Relaxed point defects in BaIrGe3 (P4/nmm)

Each is one defect in a periodic cell, named by the atoms that it adds and removes. Nearby atoms may have rearranged, and its site needn't be the most stable one. Unless it was free, the lattice is the bulk crystal's, which may come from another functional.

One Ba vacancy (Ba9Ge30Ir10), relaxed in r2SCAN:
49
Lattice="9.1626 4.5813 0 4.5813 -9.1626 0 0 9.1626 -10.2417" pbc="T T T"
Ge 5.715 3.401 -10.208
Ge 10.303 3.438 -10.229
Ge 3.43 5.734 -10.227
Ge 12.652 5.707 -10.205
Ge 1.167 8.06 -10.202
Ge 3.396 10.329 -10.204
Ge 3.554 3.29 -8.66
Ge 7.888 3.329 -8.66
Ge 12.747 3.54 -8.654
Ge 8.025 8.013 -8.735
Ge 3.339 8.152 -8.657
Ba 10.335 1.177 -7.639
Ba 1.186 5.7 -7.636
Ba 5.695 5.744 -7.639
Ba 10.292 5.69 -7.637
Ir 8.021 8.019 -6.285
Ir 3.441 -1.151 -6.246
Ir 8.019 -1.141 -6.247
Ir 3.438 3.422 -6.249
Ir 8.009 3.441 -6.249
Ge 5.727 -1.088 -5.191
Ge 3.492 1.14 -5.194
Ge 7.963 1.153 -5.192
Ge 5.722 3.385 -5.181
Ge 10.323 -1.14 -5.124
Ge 12.605 1.134 -5.118
Ge 1.136 3.431 -5.126
Ge 10.305 3.438 -5.094
Ge 3.438 5.72 -5.092
Ge 8.015 5.739 -5.128
Ir 5.717 -3.42 -3.99
Ir 5.727 1.148 -3.991
Ir 10.291 1.138 -3.991
Ir 5.737 5.714 -3.991
Ir 10.323 5.738 -3.988
Ba 12.6 -1.151 -2.604
Ba 3.433 -1.133 -2.613
Ba 8.014 -1.139 -2.624
Ba 3.423 3.434 -2.613
Ba 8.021 3.445 -2.611
Ge 1.15 1.148 -1.552
Ge 10.293 -3.45 -1.545
Ge 5.709 -3.417 -1.543
Ge 10.308 1.145 -1.545
Ge 5.726 1.162 -1.546
Ge 8.013 -3.459 -0.003
Ge 10.325 -1.164 -0.007
Ge 5.702 -1.138 -0.003
Ge 8.027 1.172 -0.002
